Relaxed structures from a DFT study of SiF4 adsorbed on TiN(111), with a full layer of O in the places of the next N

They can include metastable forms and reference structures, such as a clean host or a free molecule. Learned potentials proposed many of the starting structures, and made any amorphous part.

A slab (F4N36O24SiTi48), relaxed in r2SCAN+rVV10 with the first 48 atoms held:
113
Lattice="10.3475 0 0 -5.1737 8.9612 0 0 0 26" pbc="T T F"
O 1.725 0 5
O 6.898 0 5
O -0.862 1.494 5
O 4.311 1.494 5
O 1.725 2.987 5
O 6.898 2.987 5
O -0.862 4.481 5
O 4.311 4.481 5
O -3.449 5.974 5
O 1.725 5.974 5
O -0.862 7.468 5
O 4.311 7.468 5
Ti 3.449 0 5.95
Ti 8.623 0 5.95
Ti 0.862 1.494 5.95
Ti 6.036 1.494 5.95
Ti -1.725 2.987 5.95
Ti 3.449 2.987 5.95
Ti 0.862 4.481 5.95
Ti 6.036 4.481 5.95
Ti -1.725 5.974 5.95
Ti 3.449 5.974 5.95
Ti -4.311 7.468 5.95
Ti 0.862 7.468 5.95
N 0 0 7.17
N 5.174 0 7.17
N 2.587 1.494 7.17
N 7.761 1.494 7.17
N 0 2.987 7.17
N 5.174 2.987 7.17
N -2.587 4.481 7.17
N 2.587 4.481 7.17
N 0 5.974 7.17
N 5.174 5.974 7.17
N -2.587 7.468 7.17
N 2.587 7.468 7.17
Ti 1.725 0 8.389
Ti 6.898 0 8.389
Ti -0.862 1.494 8.389
Ti 4.311 1.494 8.389
Ti 1.725 2.987 8.389
Ti 6.898 2.987 8.389
Ti -0.862 4.481 8.389
Ti 4.311 4.481 8.389
Ti -3.449 5.974 8.389
Ti 1.725 5.974 8.389
Ti -0.862 7.468 8.389
Ti 4.311 7.468 8.389
N 3.45 0.001 9.609
N 8.623 0.002 9.609
N 0.863 1.495 9.609
N 6.037 1.495 9.609
N -1.724 2.989 9.609
N 3.45 2.988 9.609
N 0.864 4.482 9.609
N 6.037 4.482 9.609
N -1.723 5.976 9.609
N 3.45 5.976 9.609
N -4.311 7.469 9.609
N 0.864 7.469 9.609
Ti 0.001 0.002 10.819
Ti 5.175 0.003 10.817
Ti 2.587 1.495 10.819
Ti 7.761 1.498 10.819
Ti 0.001 2.99 10.817
Ti 5.175 2.99 10.82
Ti -2.586 4.483 10.819
Ti 2.589 4.483 10.82
Ti 0.003 5.977 10.819
Ti 5.175 5.977 10.821
Ti -2.586 7.47 10.82
Ti 2.589 7.47 10.819
N 1.726 0.003 12.059
N 6.899 0.003 12.058
N -0.861 1.497 12.058
N 4.313 1.495 12.058
N 1.725 2.989 12.058
N 6.9 2.989 12.059
N -0.861 4.482 12.058
N 4.313 4.483 12.059
N -3.448 5.977 12.059
N 1.725 5.976 12.059
N -0.861 7.471 12.058
N 4.313 7.47 12.059
Ti 3.456 0.012 13.303
Ti 8.631 0.01 13.302
Ti 0.87 1.506 13.303
Ti 6.044 1.506 13.304
Ti -1.718 2.999 13.303
Ti 3.457 3 13.303
Ti 0.869 4.493 13.304
Ti 6.045 4.489 13.299
Ti -1.72 5.986 13.303
Ti 3.452 5.986 13.299
Ti -4.303 7.483 13.3
Ti 0.869 7.479 13.303
O -0.002 0.004 14.226
O 5.175 0.001 14.228
O 2.588 1.495 14.227
O 7.762 1.495 14.227
O 0.001 2.989 14.227
O 5.172 2.986 14.226
O -2.583 4.484 14.226
O 2.587 4.478 14.226
O 0 5.976 14.227
O 5.175 5.976 14.233
O -2.583 7.468 14.226
O 2.587 7.473 14.226
F 5.92 4.698 16.728
F 3.692 5.965 16.727
F 5.903 7.261 16.727
Si 5.172 5.975 17.224
F 5.171 5.975 18.785

A slab (F4N36O24SiTi48), relaxed in r2SCAN+rVV10 with the first 48 atoms held:
113
Lattice="10.3475 0 0 -5.1737 8.9612 0 0 0 26" pbc="T T F"
O 1.725 0 5
O 6.898 0 5
O -0.862 1.494 5
O 4.311 1.494 5
O 1.725 2.987 5
O 6.898 2.987 5
O -0.862 4.481 5
O 4.311 4.481 5
O -3.449 5.974 5
O 1.725 5.974 5
O -0.862 7.468 5
O 4.311 7.468 5
Ti 3.449 0 5.95
Ti 8.623 0 5.95
Ti 0.862 1.494 5.95
Ti 6.036 1.494 5.95
Ti -1.725 2.987 5.95
Ti 3.449 2.987 5.95
Ti 0.862 4.481 5.95
Ti 6.036 4.481 5.95
Ti -1.725 5.974 5.95
Ti 3.449 5.974 5.95
Ti -4.311 7.468 5.95
Ti 0.862 7.468 5.95
N 0 0 7.17
N 5.174 0 7.17
N 2.587 1.494 7.17
N 7.761 1.494 7.17
N 0 2.987 7.17
N 5.174 2.987 7.17
N -2.587 4.481 7.17
N 2.587 4.481 7.17
N 0 5.974 7.17
N 5.174 5.974 7.17
N -2.587 7.468 7.17
N 2.587 7.468 7.17
Ti 1.725 0 8.389
Ti 6.898 0 8.389
Ti -0.862 1.494 8.389
Ti 4.311 1.494 8.389
Ti 1.725 2.987 8.389
Ti 6.898 2.987 8.389
Ti -0.862 4.481 8.389
Ti 4.311 4.481 8.389
Ti -3.449 5.974 8.389
Ti 1.725 5.974 8.389
Ti -0.862 7.468 8.389
Ti 4.311 7.468 8.389
N 3.45 0.002 9.609
N 8.624 0.002 9.609
N 0.863 1.495 9.609
N 6.037 1.495 9.609
N -1.724 2.989 9.609
N 3.45 2.989 9.609
N 0.863 4.482 9.609
N 6.037 4.482 9.609
N -1.723 5.976 9.609
N 3.45 5.976 9.609
N -4.31 7.469 9.609
N 0.863 7.469 9.609
Ti 0.001 0.003 10.818
Ti 5.176 0.003 10.819
Ti 2.588 1.495 10.819
Ti 7.762 1.496 10.82
Ti 0.001 2.99 10.819
Ti 5.175 2.99 10.819
Ti -2.586 4.484 10.819
Ti 2.588 4.483 10.82
Ti 0.002 5.976 10.82
Ti 5.176 5.976 10.818
Ti -2.585 7.47 10.82
Ti 2.588 7.47 10.818
N 1.726 0.003 12.058
N 6.9 0.003 12.058
N -0.861 1.496 12.058
N 4.313 1.496 12.059
N 1.726 2.989 12.059
N 6.9 2.99 12.059
N -0.861 4.483 12.059
N 4.313 4.483 12.059
N -3.448 5.976 12.058
N 1.726 5.976 12.059
N -0.861 7.47 12.059
N 4.313 7.47 12.057
Ti 3.457 0.012 13.304
Ti 8.628 0.015 13.302
Ti 0.869 1.505 13.301
Ti 6.042 1.506 13.303
Ti -1.718 3 13.303
Ti 3.456 2.998 13.304
Ti 0.869 4.492 13.304
Ti 6.042 4.494 13.302
Ti -1.717 5.986 13.303
Ti 3.454 5.983 13.3
Ti -4.3 7.479 13.3
Ti 0.87 7.48 13.301
O 5.175 0.002 14.228
O 2.587 1.494 14.228
O 7.761 1.497 14.226
O 0.001 2.988 14.228
O 5.174 2.989 14.228
O -2.586 4.482 14.228
O 2.587 4.48 14.226
O 0.002 5.976 14.228
O 5.173 5.979 14.226
O -2.584 7.469 14.226
O 2.591 7.469 14.226
O 5.173 8.959 14.226
F 3.595 6.198 16.794
F 5.805 7.476 16.802
F 3.593 8.751 16.791
Si 4.329 7.476 17.307
F 4.321 7.478 18.866

A slab (F4N36O24SiTi48), relaxed in rev-vdW-DF2 with the first 48 atoms held:
113
Lattice="10.362 0 0 -5.181 8.9737 0 0 0 26.0364" pbc="T T F"
O 1.727 0 5.007
O 6.908 0 5.007
O -0.863 1.496 5.007
O 4.317 1.496 5.007
O 1.727 2.991 5.007
O 6.908 2.991 5.007
O -0.863 4.487 5.007
O 4.317 4.487 5.007
O -3.454 5.982 5.007
O 1.727 5.982 5.007
O -0.863 7.479 5.007
O 4.317 7.479 5.007
Ti 3.454 0 5.958
Ti 8.635 0 5.958
Ti 0.863 1.496 5.958
Ti 6.045 1.496 5.958
Ti -1.727 2.991 5.958
Ti 3.454 2.991 5.958
Ti 0.863 4.487 5.958
Ti 6.045 4.487 5.958
Ti -1.727 5.982 5.958
Ti 3.454 5.982 5.958
Ti -4.317 7.479 5.958
Ti 0.863 7.479 5.958
N 0 0 7.18
N 5.181 0 7.18
N 2.591 1.496 7.18
N 7.772 1.496 7.18
N 0 2.991 7.18
N 5.181 2.991 7.18
N -2.591 4.487 7.18
N 2.591 4.487 7.18
N 0 5.982 7.18
N 5.181 5.982 7.18
N -2.591 7.479 7.18
N 2.591 7.479 7.18
Ti 1.727 0 8.401
Ti 6.908 0 8.401
Ti -0.863 1.496 8.401
Ti 4.317 1.496 8.401
Ti 1.727 2.991 8.401
Ti 6.908 2.991 8.401
Ti -0.863 4.487 8.401
Ti 4.317 4.487 8.401
Ti -3.454 5.982 8.401
Ti 1.727 5.982 8.401
Ti -0.863 7.479 8.401
Ti 4.317 7.479 8.401
N 3.455 0.001 9.622
N 8.636 0.002 9.622
N 0.864 1.497 9.622
N 6.045 1.498 9.622
N -1.726 2.993 9.622
N 3.455 2.993 9.622
N 0.865 4.489 9.622
N 6.045 4.489 9.622
N -1.726 5.984 9.622
N 3.455 5.984 9.622
N -4.317 7.48 9.622
N 0.865 7.48 9.622
Ti 0.002 0.002 10.834
Ti 5.183 0.003 10.833
Ti 2.592 1.498 10.834
Ti 7.773 1.5 10.834
Ti 0.001 2.994 10.833
Ti 5.182 2.995 10.835
Ti -2.589 4.49 10.835
Ti 2.593 4.49 10.835
Ti 0.003 5.986 10.834
Ti 5.183 5.986 10.835
Ti -2.589 7.481 10.835
Ti 2.592 7.481 10.835
N 1.729 0.003 12.073
N 6.909 0.003 12.073
N -0.862 1.499 12.072
N 4.319 1.498 12.073
N 1.728 2.993 12.072
N 6.91 2.993 12.073
N -0.862 4.489 12.072
N 4.319 4.489 12.073
N -3.453 5.985 12.073
N 1.727 5.985 12.073
N -0.862 7.481 12.073
N 4.319 7.481 12.073
Ti 3.46 0.011 13.32
Ti 8.642 0.01 13.319
Ti 0.87 1.506 13.32
Ti 6.051 1.507 13.32
Ti -1.722 3.002 13.32
Ti 3.461 3.003 13.319
Ti 0.87 4.498 13.32
Ti 6.051 4.496 13.314
Ti -1.722 5.993 13.319
Ti 3.458 5.993 13.314
Ti -4.311 7.49 13.315
Ti 0.87 7.489 13.32
O -0.001 0.003 14.252
O 5.182 0.001 14.254
O 2.591 1.497 14.254
O 7.772 1.497 14.254
O 0.001 2.993 14.254
O 5.179 2.991 14.253
O -2.588 4.49 14.252
O 2.591 4.486 14.253
O 0 5.984 14.254
O 5.182 5.984 14.259
O -2.588 7.479 14.253
O 2.591 7.482 14.253
F 5.941 4.696 16.903
F 3.693 5.961 16.907
F 5.912 7.276 16.909
Si 5.182 5.976 17.416
F 5.183 5.973 18.99

A slab (F4N36O24SiTi48), relaxed in vdW-DF2 with the first 48 atoms held:
113
Lattice="10.6041 0 0 -5.3021 9.1834 0 0 0 26.6448" pbc="T T F"
O 1.768 0 5.124
O 7.069 0 5.124
O -0.883 1.531 5.124
O 4.418 1.531 5.124
O 1.768 3.061 5.124
O 7.069 3.061 5.124
O -0.883 4.592 5.124
O 4.418 4.592 5.124
O -3.535 6.122 5.124
O 1.768 6.122 5.124
O -0.883 7.653 5.124
O 4.418 7.653 5.124
Ti 3.534 0 6.098
Ti 8.837 0 6.098
Ti 0.883 1.531 6.098
Ti 6.186 1.531 6.098
Ti -1.768 3.061 6.098
Ti 3.534 3.061 6.098
Ti 0.883 4.592 6.098
Ti 6.186 4.592 6.098
Ti -1.768 6.122 6.098
Ti 3.534 6.122 6.098
Ti -4.418 7.653 6.098
Ti 0.883 7.653 6.098
N 0 0 7.348
N 5.302 0 7.348
N 2.651 1.531 7.348
N 7.953 1.531 7.348
N 0 3.061 7.348
N 5.302 3.061 7.348
N -2.651 4.592 7.348
N 2.651 4.592 7.348
N 0 6.122 7.348
N 5.302 6.122 7.348
N -2.651 7.653 7.348
N 2.651 7.653 7.348
Ti 1.768 0 8.597
Ti 7.069 0 8.597
Ti -0.883 1.531 8.597
Ti 4.418 1.531 8.597
Ti 1.768 3.061 8.597
Ti 7.069 3.061 8.597
Ti -0.883 4.592 8.597
Ti 4.418 4.592 8.597
Ti -3.535 6.122 8.597
Ti 1.768 6.122 8.597
Ti -0.883 7.653 8.597
Ti 4.418 7.653 8.597
N 3.535 0.001 9.847
N 8.837 0.002 9.846
N 0.884 1.532 9.847
N 6.186 1.532 9.847
N -1.767 3.063 9.847
N 3.535 3.062 9.847
N 0.885 4.593 9.847
N 6.186 4.593 9.846
N -1.766 6.123 9.847
N 3.535 6.124 9.846
N -4.418 7.654 9.846
N 0.885 7.654 9.847
Ti 0.001 0.002 11.085
Ti 5.303 0.002 11.084
Ti 2.651 1.531 11.085
Ti 7.953 1.534 11.085
Ti 0.001 3.063 11.084
Ti 5.303 3.063 11.085
Ti -2.65 4.594 11.085
Ti 2.653 4.593 11.085
Ti 0.003 6.125 11.085
Ti 5.303 6.125 11.085
Ti -2.65 7.654 11.085
Ti 2.652 7.655 11.085
N 7.07 0.003 12.35
N -0.882 1.534 12.35
N 4.42 1.532 12.35
N 1.768 3.063 12.35
N -0.882 4.594 12.35
N 4.42 4.594 12.35
N -3.533 6.125 12.35
N -0.882 7.656 12.35
N 4.42 7.656 12.35
N 1.769 0.003 12.35
N 7.071 3.063 12.351
N 1.768 6.125 12.351
Ti 3.542 0.014 13.639
Ti 8.846 0.012 13.638
Ti 0.892 1.544 13.639
Ti 6.194 1.545 13.639
Ti -1.76 3.076 13.639
Ti 3.544 3.077 13.639
Ti 0.892 4.606 13.64
Ti 6.195 4.603 13.63
Ti -1.762 6.136 13.638
Ti 3.54 6.136 13.63
Ti -4.409 7.669 13.632
Ti 0.892 7.667 13.639
O -0.001 0.004 14.559
O 5.303 0.003 14.561
O 2.652 1.533 14.561
O 7.955 1.533 14.561
O 0.001 3.064 14.561
O 5.301 3.062 14.56
O -2.647 4.596 14.559
O 2.652 4.591 14.56
O 0.001 6.125 14.561
O 5.303 6.125 14.563
O -2.647 7.654 14.559
O 2.653 7.658 14.559
F 6.06 4.828 17.227
F 3.803 6.114 17.228
F 6.046 7.426 17.229
Si 5.303 6.122 17.742
F 5.303 6.122 19.327
